Relaxed structures from a DFT study of tBuCOOH adsorbed on hydroxylated monoclinic ZrO2(-111), with 4.5 bridging OH per nm²

They can include metastable forms and reference structures, such as a clean host or a free molecule. Learned potentials proposed many of the starting structures, and made any amorphous part.

A slab (C5H22O80Zr36), relaxed in r2SCAN+rVV10 with the first 45 atoms held:
143
Lattice="11.9703 0 0 -4.9808 11.1149 0 0 0 31" pbc="T T F"
H 0.136 2.003 5.001
H 6.455 5.707 5.001
H 0.808 9.414 5
H 7.439 2.711 5.131
H 1.79 6.416 5.131
H -3.862 10.115 5.135
O -0.314 2.757 5.399
O 6.005 6.461 5.4
O 0.357 10.167 5.4
O 7.946 3.331 5.665
O 2.297 7.037 5.664
O -3.355 10.739 5.665
O 10.665 0.424 6.316
O 5.014 4.129 6.315
O -0.636 7.834 6.316
O 4.149 0.677 6.63
O 8.146 0.699 6.563
Zr 9.684 2.355 6.648
O -1.501 4.382 6.631
O 2.496 4.404 6.561
Zr 4.033 6.059 6.648
O -3.155 8.109 6.562
O 4.819 8.087 6.63
Zr -1.617 9.764 6.647
Zr 3.741 2.632 7.046
Zr -1.91 6.337 7.046
Zr 4.411 10.042 7.046
Zr 6.226 0.108 7.101
Zr 0.575 3.813 7.1
Zr 6.894 7.518 7.101
O 1.75 2.014 7.175
O 8.07 5.719 7.178
O 2.42 9.424 7.178
Zr 0.501 0.4 7.405
Zr 6.821 4.106 7.405
Zr 1.17 7.811 7.405
O 5.89 2.14 7.743
O 0.24 5.845 7.743
O 6.559 9.55 7.743
O -0.659 2.231 8.026
O 5.661 5.936 8.027
O 0.011 9.641 8.027
O 8.57 3.07 8.241
O 2.919 6.775 8.241
O -2.731 10.48 8.24
O 3.795 3.009 8.983
O -1.863 6.695 8.995
O 4.472 10.421 8.986
O 6.683 0.19 9.309
O 1.024 3.905 9.318
O 7.357 7.595 9.328
O 0.239 0.312 9.546
O 6.571 4.022 9.543
O 0.908 7.721 9.542
Zr 5.557 2.029 9.837
Zr -0.093 5.738 9.847
Zr 6.233 9.44 9.855
O 4.251 0.465 10.036
O 4.921 7.878 10.025
O -1.406 4.165 10.061
Zr -0.275 2.336 10.174
Zr 6.041 6.04 10.175
Zr 0.385 9.74 10.167
Zr 8.62 3.547 10.282
Zr 2.97 7.264 10.257
Zr -2.683 10.957 10.255
O 9.739 1.728 10.434
O 4.088 5.443 10.399
O -1.569 9.127 10.396
Zr 8.425 0.15 10.565
Zr 2.776 3.876 10.576
Zr -2.878 7.561 10.602
O 1.798 1.872 10.854
O 8.098 5.551 10.924
O 2.451 9.282 10.875
O 7.291 1.99 11.103
O 1.653 5.706 11.112
O -4.001 9.401 11.115
O 4.579 2.957 11.417
O -1.097 6.61 11.446
O 5.212 10.315 11.445
O -0.208 2.791 12.199
O 6.084 6.496 12.203
O 0.423 10.162 12.187
O 3.34 7.366 12.397
O -2.317 11.056 12.39
O 8.919 3.616 12.506
O 8.097 0.038 12.661
O 2.454 3.745 12.666
O -3.227 7.45 12.697
Zr 1.546 1.758 13.001
Zr 2.177 9.178 13.025
Zr 7.823 5.473 13.072
O 0.247 0.175 13.264
Zr 7.724 2.003 13.31
Zr 2.144 5.788 13.328
O 0.946 7.575 13.317
Zr -3.565 9.481 13.34
Zr 4.582 3.241 13.366
Zr -1.057 6.964 13.39
Zr 5.243 10.712 13.391
O 5.723 1.422 13.62
O 6.62 3.831 13.587
Zr -1.249 3.583 13.821
O 0.214 5.185 13.837
O 4.182 5.212 13.804
Zr 4.968 7.282 13.787
O -1.477 8.908 13.801
O 6.465 8.906 13.794
Zr -0.697 10.938 13.77
O 9.749 1.584 13.913
O 3.309 1.775 14.14
O -2.326 5.45 14.07
O 3.977 9.207 14.114
O 0.507 2.524 14.71
O 6.67 6.33 14.78
O 1.081 10.032 14.751
O 3.047 6.86 15.038
O -2.668 10.551 15.019
H 1.644 10.683 15.193
H 0.994 3.078 15.326
H 6.422 5.572 15.321
H 1.857 0.193 15.406
H 2.599 7.616 15.437
O 7.631 1.601 15.499
O 10.211 3.573 15.895
H 6.816 1.836 15.951
H 8.464 1.727 16.169
H 0.611 4.389 16.813
C 10.239 2.832 16.93
O 9.462 1.869 17.11
H 0.79 1.807 17.21
C 0.042 4.441 17.743
H -0.639 5.289 17.652
C -0.721 3.152 18.035
C 0.243 1.961 18.142
H -0.302 1.046 18.372
H 0.743 4.645 18.555
H 0.967 2.148 18.939
H 9.772 4.129 19.305
C 10.478 3.297 19.353
H 9.926 2.387 19.579
H -0.791 3.496 20.167

A slab (C5H22O80Zr36), relaxed in r2SCAN+rVV10 with the first 45 atoms held:
143
Lattice="11.9703 0 0 -4.9808 11.1149 0 0 0 31" pbc="T T F"
H 0.136 2.003 5.001
H 6.455 5.707 5.001
H 0.808 9.414 5
H 7.439 2.711 5.131
H 1.79 6.416 5.131
H -3.862 10.115 5.135
O -0.314 2.757 5.399
O 6.005 6.461 5.4
O 0.357 10.167 5.4
O 7.946 3.331 5.665
O 2.297 7.037 5.664
O -3.355 10.739 5.665
O 10.665 0.424 6.316
O 5.014 4.129 6.315
O -0.636 7.834 6.316
O 4.149 0.677 6.63
O 8.146 0.699 6.563
Zr 9.684 2.355 6.648
O -1.501 4.382 6.631
O 2.496 4.404 6.561
Zr 4.033 6.059 6.648
O -3.155 8.109 6.562
O 4.819 8.087 6.63
Zr -1.617 9.764 6.647
Zr 3.741 2.632 7.046
Zr -1.91 6.337 7.046
Zr 4.411 10.042 7.046
Zr 6.226 0.108 7.101
Zr 0.575 3.813 7.1
Zr 6.894 7.518 7.101
O 1.75 2.014 7.175
O 8.07 5.719 7.178
O 2.42 9.424 7.178
Zr 0.501 0.4 7.405
Zr 6.821 4.106 7.405
Zr 1.17 7.811 7.405
O 5.89 2.14 7.743
O 0.24 5.845 7.743
O 6.559 9.55 7.743
O -0.659 2.231 8.026
O 5.661 5.936 8.027
O 0.011 9.641 8.027
O 8.57 3.07 8.241
O 2.919 6.775 8.241
O -2.731 10.48 8.24
O 3.798 3.007 8.989
O -1.852 6.722 8.987
O 4.466 10.429 8.995
O 6.694 0.197 9.327
O 1.036 3.898 9.309
O 7.349 7.611 9.323
O 0.241 0.316 9.544
O 6.563 4.016 9.545
O 0.911 7.725 9.547
Zr 5.566 2.025 9.843
Zr -0.089 5.735 9.844
Zr 6.213 9.452 9.873
O 4.248 0.464 10.009
O -1.408 4.172 9.999
O 4.91 7.873 10.015
Zr -0.279 2.337 10.151
Zr 6.036 6.047 10.164
Zr 0.392 9.753 10.169
Zr 8.621 3.563 10.255
Zr 2.966 7.256 10.262
Zr -2.679 10.963 10.258
O 9.746 1.738 10.426
O 4.089 5.426 10.411
O -1.556 9.135 10.418
Zr 8.453 0.147 10.614
Zr 2.775 3.861 10.583
Zr -2.879 7.571 10.58
O 1.781 1.87 10.878
O 8.091 5.587 10.876
O 2.448 9.283 10.891
O 7.309 1.993 11.12
O 1.646 5.689 11.107
O -3.995 9.408 11.112
O 4.548 2.883 11.442
O -1.115 6.577 11.445
O 5.207 10.296 11.478
O -0.186 2.894 12.159
O 6.087 6.529 12.192
O 0.435 10.241 12.195
O 8.967 3.7 12.401
O 3.33 7.338 12.387
O -2.304 11.076 12.393
O 8.084 0.043 12.731
O 2.451 3.748 12.69
O -3.206 7.457 12.686
Zr 1.535 1.773 13.014
Zr 7.836 5.499 13.023
Zr 2.19 9.176 13.021
O 0.259 0.191 13.246
Zr 7.752 2.084 13.286
O 6.59 3.885 13.3
Zr 2.121 5.785 13.325
O 0.929 7.581 13.264
Zr -3.556 9.497 13.317
Zr 4.597 3.256 13.382
Zr -1.059 6.969 13.382
Zr 5.257 10.695 13.495
O 9.837 1.606 13.664
Zr -1.315 3.572 13.706
O 4.188 5.214 13.801
Zr 4.966 7.245 13.78
O -1.473 8.924 13.804
O 6.518 8.883 13.839
Zr -0.685 10.944 13.785
O 5.832 1.484 13.858
O 0.193 5.194 13.859
O 3.315 1.761 14.125
O -2.333 5.458 14.123
O 3.98 9.125 14.081
O 0.367 2.554 14.756
O 6.708 6.282 14.772
O 1.056 9.969 14.767
O 2.987 6.829 15.036
O -2.669 10.554 15.028
O 8.597 3.021 15.126
H 0.87 3.196 15.268
H 7.212 6.938 15.265
H 1.573 10.618 15.257
H 1.862 0.21 15.394
H 2.531 7.585 15.422
H 8.111 3.727 15.569
O 5.341 10.97 15.745
H 9.335 2.107 16.102
C 10.441 0.567 16.744
H 7.538 9.858 16.798
O 9.865 1.722 16.903
H 1.061 1.226 17.264
H 6.092 9.119 17.494
C 6.881 9.852 17.669
C 11.274 0.12 17.935
C 0.425 1.148 18.148
H 0.016 2.135 18.364
H 7.463 9.535 18.537
H 1.047 0.832 18.988
H 4.566 10.488 19.035
C 10.366 0.082 19.173
H 9.944 1.064 19.383
H 5.969 10.874 20.036

A slab (C5H22O80Zr36), relaxed in r2SCAN+rVV10 with the first 45 atoms held:
143
Lattice="11.9703 0 0 -4.9808 11.1149 0 0 0 31" pbc="T T F"
H 0.136 2.003 5.001
H 6.455 5.707 5.001
H 0.808 9.414 5
H 7.439 2.711 5.131
H 1.79 6.416 5.131
H -3.862 10.115 5.135
O -0.314 2.757 5.399
O 6.005 6.461 5.4
O 0.357 10.167 5.4
O 7.946 3.331 5.665
O 2.297 7.037 5.664
O -3.355 10.739 5.665
O 10.665 0.424 6.316
O 5.014 4.129 6.315
O -0.636 7.834 6.316
O 4.149 0.677 6.63
O 8.146 0.699 6.563
Zr 9.684 2.355 6.648
O -1.501 4.382 6.631
O 2.496 4.404 6.561
Zr 4.033 6.059 6.648
O -3.155 8.109 6.562
O 4.819 8.087 6.63
Zr -1.617 9.764 6.647
Zr 3.741 2.632 7.046
Zr -1.91 6.337 7.046
Zr 4.411 10.042 7.046
Zr 6.226 0.108 7.101
Zr 0.575 3.813 7.1
Zr 6.894 7.518 7.101
O 1.75 2.014 7.175
O 8.07 5.719 7.178
O 2.42 9.424 7.178
Zr 0.501 0.4 7.405
Zr 6.821 4.106 7.405
Zr 1.17 7.811 7.405
O 5.89 2.14 7.743
O 0.24 5.845 7.743
O 6.559 9.55 7.743
O -0.659 2.231 8.026
O 5.661 5.936 8.027
O 0.011 9.641 8.027
O 8.57 3.07 8.241
O 2.919 6.775 8.241
O -2.731 10.48 8.24
O 3.798 3.007 8.987
O -1.855 6.721 8.984
O 4.464 10.43 8.996
O 6.695 0.196 9.327
O 1.032 3.897 9.304
O 7.348 7.603 9.322
O 0.242 0.32 9.542
O 6.563 4.014 9.548
O 0.914 7.729 9.547
Zr -0.094 5.731 9.835
Zr 5.579 2.025 9.851
Zr 6.214 9.451 9.857
O 4.248 0.47 10.01
O -1.412 4.17 10.018
O 4.916 7.868 10.027
Zr -0.278 2.341 10.155
Zr 6.035 6.038 10.161
Zr 0.393 9.757 10.165
Zr 8.611 3.539 10.284
Zr 2.966 7.259 10.259
Zr -2.679 10.971 10.253
O 9.753 1.729 10.441
O 4.085 5.428 10.4
O -1.559 9.138 10.42
Zr 8.44 0.168 10.629
Zr 2.774 3.862 10.572
Zr -2.885 7.576 10.572
O 1.779 1.875 10.88
O 8.095 5.57 10.893
O 2.454 9.29 10.901
O 7.299 1.989 11.143
O 1.64 5.689 11.098
O -3.999 9.419 11.103
O 4.555 2.91 11.436
O -1.116 6.589 11.429
O 5.215 10.278 11.469
O -0.187 2.887 12.164
O 6.082 6.47 12.203
O 0.44 10.251 12.178
O 8.972 3.656 12.435
O 3.328 7.309 12.378
O -2.317 11.088 12.391
O 8.163 0.073 12.739
O 2.446 3.757 12.682
O -3.22 7.477 12.667
Zr 1.507 1.786 13.02
Zr 7.834 5.479 13.029
Zr 2.172 9.198 13.017
O 0.266 0.164 13.293
Zr 2.131 5.787 13.304
Zr -1.055 7.03 13.346
O 0.943 7.601 13.256
Zr -3.528 9.507 13.309
Zr 4.589 3.242 13.375
O 6.618 3.849 13.447
Zr 7.744 2.056 13.512
Zr 5.293 10.551 13.467
Zr -1.279 3.725 13.71
O 5.773 1.47 13.763
O 9.997 1.593 13.758
O 0.182 5.248 13.841
O 4.189 5.201 13.804
Zr 4.952 7.184 13.79
O 6.513 8.862 13.838
O -1.47 8.955 13.769
Zr -0.689 10.97 13.779
O 3.288 1.783 14.134
O -2.326 5.561 14.097
O 3.971 9.056 14.06
H 10.104 1.517 14.722
O 0.355 2.617 14.742
O 1.031 10.001 14.737
O 6.722 6.29 14.777
O 2.978 6.792 15.041
O -2.649 10.54 15.031
O 8.95 3.23 15.074
H 1.574 10.704 15.143
H 7.217 6.976 15.236
H 1.865 0.165 15.436
O 7.846 0.79 15.425
H 0.876 3.146 15.353
H 2.533 7.558 15.419
H 8.553 3.984 15.521
O 4.902 11.032 15.702
C 8.745 0.246 16.14
H 2.255 9.284 17.031
H 3.986 8.947 17.245
H 6.311 0.457 17.484
C 3.139 9.521 17.627
C 3.436 11.03 17.59
H 7.368 1.775 17.993
C 7.198 0.699 18.07
H 5.523 10.772 18.138
H 9.885 1.289 18.421
C 9.634 0.226 18.464
H 2.946 9.214 18.658
H 6.994 0.455 19.114
H 4.433 11.085 19.502

A slab (C5H22O80Zr36), relaxed in r2SCAN+rVV10 with the first 45 atoms held:
143
Lattice="11.9703 0 0 -4.9808 11.1149 0 0 0 31" pbc="T T F"
H 0.136 2.003 5.001
H 6.455 5.707 5.001
H 0.808 9.414 5
H 7.439 2.711 5.131
H 1.79 6.416 5.131
H -3.862 10.115 5.135
O -0.314 2.757 5.399
O 6.005 6.461 5.4
O 0.357 10.167 5.4
O 7.946 3.331 5.665
O 2.297 7.037 5.664
O -3.355 10.739 5.665
O 10.665 0.424 6.316
O 5.014 4.129 6.315
O -0.636 7.834 6.316
O 4.149 0.677 6.63
O 8.146 0.699 6.563
Zr 9.684 2.355 6.648
O -1.501 4.382 6.631
O 2.496 4.404 6.561
Zr 4.033 6.059 6.648
O -3.155 8.109 6.562
O 4.819 8.087 6.63
Zr -1.617 9.764 6.647
Zr 3.741 2.632 7.046
Zr -1.91 6.337 7.046
Zr 4.411 10.042 7.046
Zr 6.226 0.108 7.101
Zr 0.575 3.813 7.1
Zr 6.894 7.518 7.101
O 1.75 2.014 7.175
O 8.07 5.719 7.178
O 2.42 9.424 7.178
Zr 0.501 0.4 7.405
Zr 6.821 4.106 7.405
Zr 1.17 7.811 7.405
O 5.89 2.14 7.743
O 0.24 5.845 7.743
O 6.559 9.55 7.743
O -0.659 2.231 8.026
O 5.661 5.936 8.027
O 0.011 9.641 8.027
O 8.57 3.07 8.241
O 2.919 6.775 8.241
O -2.731 10.48 8.24
O 3.798 3.014 8.986
O -1.856 6.719 8.998
O 4.468 10.417 8.989
O 6.687 0.193 9.314
O 1.029 3.909 9.321
O 7.364 7.606 9.329
O 0.239 0.309 9.545
O 6.563 4.02 9.547
O 0.912 7.728 9.546
Zr 5.563 2.029 9.842
Zr 6.238 9.434 9.846
Zr -0.106 5.75 9.871
O 4.245 0.466 10.006
O -1.409 4.169 10.019
O 4.919 7.872 10.01
Zr -0.283 2.343 10.16
Zr 6.044 6.048 10.171
Zr 0.385 9.75 10.166
Zr 8.617 3.552 10.262
Zr 2.973 7.254 10.252
Zr -2.684 10.969 10.252
O 9.74 1.721 10.411
O 4.095 5.429 10.414
O -1.559 9.145 10.416
Zr 8.428 0.158 10.582
Zr 2.771 3.866 10.577
Zr -2.849 7.56 10.622
O 1.769 1.882 10.867
O 8.1 5.577 10.894
O 2.454 9.278 10.876
O 7.297 1.985 11.11
O 1.656 5.707 11.114
O -3.992 9.402 11.126
O 4.537 2.873 11.438
O 5.209 10.284 11.444
O -1.097 6.602 11.483
O -0.235 2.819 12.188
O 6.088 6.536 12.197
O 0.467 10.257 12.187
O 8.981 3.634 12.39
O 3.341 7.369 12.394
O -2.324 11.11 12.379
O 8.093 0.039 12.693
O 2.439 3.75 12.676
O -3.219 7.449 12.734
Zr 1.51 1.791 13.012
Zr 7.843 5.472 13.024
Zr 2.208 9.174 12.99
O 0.261 0.176 13.264
Zr 7.765 2.075 13.327
O 6.584 3.868 13.27
Zr 2.107 5.785 13.317
O 0.948 7.602 13.312
Zr -3.548 9.5 13.317
Zr 4.596 3.259 13.373
Zr 5.263 10.662 13.383
Zr -1.058 6.981 13.498
O -1.468 8.988 13.682
Zr -0.718 10.979 13.737
O 9.834 1.504 13.797
Zr -1.355 3.535 13.774
O 0.203 5.162 13.822
O 4.186 5.211 13.77
Zr 4.968 7.237 13.791
O 5.838 1.47 13.873
O 6.501 8.898 13.878
O 3.308 1.776 14.117
O -2.34 5.42 14.092
O 3.977 9.162 14.123
O 0.385 2.559 14.765
O 6.705 6.259 14.77
O 1.033 9.991 14.813
O 8.639 3.116 15.039
O 3.034 6.805 15.048
O -2.635 10.542 15.026
H 1.525 10.723 15.207
H 0.9 3.201 15.266
H 7.22 6.903 15.269
H 1.893 0.176 15.432
H 8.181 3.873 15.423
H 2.61 7.554 15.48
O -0.753 7.151 15.75
H 0.82 8.967 15.887
H -0.158 4.721 16.652
C -0.007 7.38 16.702
O 0.848 8.361 16.729
H 1.508 5.186 17.056
C 0.487 5.107 17.442
H -2.11 5.958 17.571
C -0.029 6.475 17.921
H 0.482 4.405 18.277
C -1.486 6.337 18.381
H 1.891 7.083 18.739
H -1.887 7.297 18.711
C 0.849 7.006 19.05
H -1.536 5.639 19.218
H 0.519 7.992 19.379
H 0.793 6.323 19.9

A slab (C5H22O80Zr36), relaxed in r2SCAN+rVV10 with the first 45 atoms held:
143
Lattice="11.9703 0 0 -4.9808 11.1149 0 0 0 31" pbc="T T F"
H 0.136 2.003 5.001
H 6.455 5.707 5.001
H 0.808 9.414 5
H 7.439 2.711 5.131
H 1.79 6.416 5.131
H -3.862 10.115 5.135
O -0.314 2.757 5.399
O 6.005 6.461 5.4
O 0.357 10.167 5.4
O 7.946 3.331 5.665
O 2.297 7.037 5.664
O -3.355 10.739 5.665
O 10.665 0.424 6.316
O 5.014 4.129 6.315
O -0.636 7.834 6.316
O 4.149 0.677 6.63
O 8.146 0.699 6.563
Zr 9.684 2.355 6.648
O -1.501 4.382 6.631
O 2.496 4.404 6.561
Zr 4.033 6.059 6.648
O -3.155 8.109 6.562
O 4.819 8.087 6.63
Zr -1.617 9.764 6.647
Zr 3.741 2.632 7.046
Zr -1.91 6.337 7.046
Zr 4.411 10.042 7.046
Zr 6.226 0.108 7.101
Zr 0.575 3.813 7.1
Zr 6.894 7.518 7.101
O 1.75 2.014 7.175
O 8.07 5.719 7.178
O 2.42 9.424 7.178
Zr 0.501 0.4 7.405
Zr 6.821 4.106 7.405
Zr 1.17 7.811 7.405
O 5.89 2.14 7.743
O 0.24 5.845 7.743
O 6.559 9.55 7.743
O -0.659 2.231 8.026
O 5.661 5.936 8.027
O 0.011 9.641 8.027
O 8.57 3.07 8.241
O 2.919 6.775 8.241
O -2.731 10.48 8.24
O 3.799 3.008 8.989
O -1.852 6.719 8.986
O 4.465 10.424 8.998
O 6.695 0.196 9.329
O 1.037 3.897 9.313
O 7.349 7.615 9.321
O 0.243 0.317 9.545
O 6.559 4.014 9.545
O 0.913 7.725 9.547
Zr 5.568 2.024 9.845
Zr -0.088 5.734 9.842
Zr 6.214 9.455 9.871
O 4.25 0.462 10.009
O -1.405 4.17 10.005
O 4.91 7.874 10.019
Zr -0.284 2.34 10.166
Zr 6.036 6.048 10.161
Zr 0.394 9.753 10.171
Zr 8.617 3.559 10.252
Zr 2.967 7.257 10.263
Zr -2.677 10.959 10.252
O 9.742 1.735 10.416
O 4.09 5.425 10.412
O -1.556 9.134 10.414
Zr 8.452 0.15 10.621
Zr 2.777 3.863 10.581
Zr -2.879 7.571 10.578
O 1.784 1.868 10.876
O 8.088 5.588 10.866
O 2.451 9.281 10.893
O 7.31 1.992 11.124
O 1.647 5.69 11.11
O -3.994 9.412 11.116
O 4.539 2.874 11.443
O -1.114 6.577 11.439
O 5.223 10.305 11.483
O -0.201 2.849 12.188
O 6.086 6.528 12.189
O 0.438 10.239 12.196
O 8.977 3.702 12.378
O 3.332 7.338 12.39
O -2.307 11.075 12.393
O 8.081 0.038 12.733
O 2.443 3.744 12.692
O -3.211 7.455 12.677
Zr 1.539 1.765 12.991
Zr 7.831 5.496 13.01
Zr 2.193 9.176 13.023
O 0.28 0.191 13.309
Zr 7.753 2.09 13.314
O 6.582 3.881 13.26
Zr 2.115 5.78 13.328
O 0.933 7.572 13.269
Zr -3.541 9.491 13.318
Zr 4.594 3.253 13.382
Zr -1.054 6.963 13.373
Zr 5.262 10.688 13.495
O 9.832 1.579 13.672
Zr -1.386 3.568 13.737
O 4.185 5.21 13.798
Zr 4.967 7.24 13.777
O -1.464 8.916 13.771
O 6.526 8.868 13.835
Zr -0.68 10.944 13.79
O 5.831 1.488 13.877
O 0.188 5.174 13.873
O 3.308 1.756 14.123
O -2.342 5.481 14.118
O 3.982 9.124 14.089
O 0.363 2.575 14.817
O 6.704 6.256 14.766
O 1.055 9.963 14.769
O 8.667 3.129 15.025
O 2.988 6.823 15.04
O -2.609 10.519 15.043
H 0.854 3.309 15.209
H 7.232 6.883 15.27
H 1.573 10.601 15.273
H 8.216 3.877 15.432
H 2.528 7.578 15.424
H 1.948 0.155 15.472
O 5.549 10.885 15.74
H 0.15 1.548 15.908
H 6.974 8.556 16.584
O 0.171 0.94 16.746
C 6.289 11.085 16.701
H 4.571 9.041 17.14
H -3.675 9.431 17.373
C 7.288 9.034 17.515
C 6.288 10.145 17.891
C 4.892 9.541 18.055
H 7.308 8.285 18.308
H 4.157 10.312 18.295
H 4.905 8.814 18.868
H 0.753 0.134 19.074
C 6.735 10.847 19.171
H 11.044 0.554 19.425
H 6.725 10.132 19.996

A slab (C5H22O80Zr36), relaxed in r2SCAN+rVV10 with the first 45 atoms held:
143
Lattice="11.9703 0 0 -4.9808 11.1149 0 0 0 31" pbc="T T F"
H 0.136 2.003 5.001
H 6.455 5.707 5.001
H 0.808 9.414 5
H 7.439 2.711 5.131
H 1.79 6.416 5.131
H -3.862 10.115 5.135
O -0.314 2.757 5.399
O 6.005 6.461 5.4
O 0.357 10.167 5.4
O 7.946 3.331 5.665
O 2.297 7.037 5.664
O -3.355 10.739 5.665
O 10.665 0.424 6.316
O 5.014 4.129 6.315
O -0.636 7.834 6.316
O 4.149 0.677 6.63
O 8.146 0.699 6.563
Zr 9.684 2.355 6.648
O -1.501 4.382 6.631
O 2.496 4.404 6.561
Zr 4.033 6.059 6.648
O -3.155 8.109 6.562
O 4.819 8.087 6.63
Zr -1.617 9.764 6.647
Zr 3.741 2.632 7.046
Zr -1.91 6.337 7.046
Zr 4.411 10.042 7.046
Zr 6.226 0.108 7.101
Zr 0.575 3.813 7.1
Zr 6.894 7.518 7.101
O 1.75 2.014 7.175
O 8.07 5.719 7.178
O 2.42 9.424 7.178
Zr 0.501 0.4 7.405
Zr 6.821 4.106 7.405
Zr 1.17 7.811 7.405
O 5.89 2.14 7.743
O 0.24 5.845 7.743
O 6.559 9.55 7.743
O -0.659 2.231 8.026
O 5.661 5.936 8.027
O 0.011 9.641 8.027
O 8.57 3.07 8.241
O 2.919 6.775 8.241
O -2.731 10.48 8.24
O 3.799 3.008 8.989
O -1.852 6.72 8.986
O 4.464 10.425 8.998
O 6.695 0.196 9.329
O 1.037 3.897 9.313
O 7.349 7.614 9.321
O 0.243 0.318 9.545
O 6.559 4.014 9.545
O 0.913 7.725 9.547
Zr 5.568 2.024 9.845
Zr -0.088 5.734 9.842
Zr 6.214 9.455 9.871
O 4.25 0.462 10.009
O -1.405 4.171 10.005
O 4.911 7.874 10.019
Zr -0.284 2.34 10.166
Zr 6.037 6.048 10.161
Zr 0.394 9.753 10.171
Zr 8.617 3.559 10.252
Zr 2.967 7.257 10.262
Zr -2.677 10.959 10.252
O 9.742 1.735 10.416
O 4.09 5.426 10.411
O -1.556 9.134 10.414
Zr 8.452 0.15 10.622
Zr 2.777 3.863 10.581
Zr -2.88 7.571 10.577
O 1.785 1.868 10.876
O 8.089 5.588 10.866
O 2.451 9.281 10.894
O 7.31 1.992 11.125
O 1.647 5.69 11.11
O -3.994 9.412 11.115
O 4.539 2.874 11.443
O -1.114 6.577 11.438
O 5.223 10.306 11.483
O -0.201 2.849 12.187
O 6.086 6.527 12.188
O 0.438 10.24 12.196
O 8.977 3.701 12.378
O 3.332 7.339 12.39
O -2.308 11.074 12.393
O 8.082 0.038 12.734
O 2.443 3.744 12.692
O -3.211 7.455 12.676
Zr 1.539 1.764 12.99
Zr 7.831 5.496 13.01
Zr 2.193 9.177 13.023
O 0.28 0.192 13.309
Zr 7.753 2.09 13.315
O 6.581 3.881 13.261
Zr 2.115 5.78 13.327
O 0.933 7.573 13.268
Zr -3.542 9.491 13.318
Zr 4.594 3.253 13.382
Zr -1.054 6.964 13.373
Zr 5.262 10.687 13.496
O 9.832 1.579 13.676
Zr -1.386 3.569 13.736
O 4.185 5.21 13.798
Zr 4.966 7.24 13.776
O -1.465 8.916 13.771
O 6.524 8.868 13.829
Zr -0.68 10.944 13.79
O 5.832 1.488 13.877
O 0.188 5.174 13.873
O 3.308 1.754 14.123
O -2.342 5.481 14.117
O 3.981 9.125 14.091
O 0.364 2.579 14.814
O 6.706 6.258 14.764
O 1.055 9.964 14.77
O 8.667 3.13 15.025
O 2.988 6.822 15.039
O -2.613 10.516 15.045
H 0.855 3.313 15.206
H 7.233 6.888 15.268
H 1.571 10.603 15.273
H 8.215 3.878 15.432
H 2.527 7.577 15.424
H 1.944 0.151 15.476
O 5.56 10.877 15.742
H 0.153 1.557 15.897
H 6.628 8.484 16.584
O 0.174 0.952 16.739
C 6.298 11.092 16.702
H -3.846 9.198 17.215
H 4.383 9.297 17.312
C 7.094 8.933 17.464
C 6.285 10.168 17.904
C 4.839 9.754 18.191
H 7.101 8.2 18.273
H 4.234 10.615 18.484
H -4.004 11.071 18.946
H 4.825 9.032 19.01
C 6.926 10.809 19.131
H 11.375 0.6 19.427
H 6.891 10.104 19.964
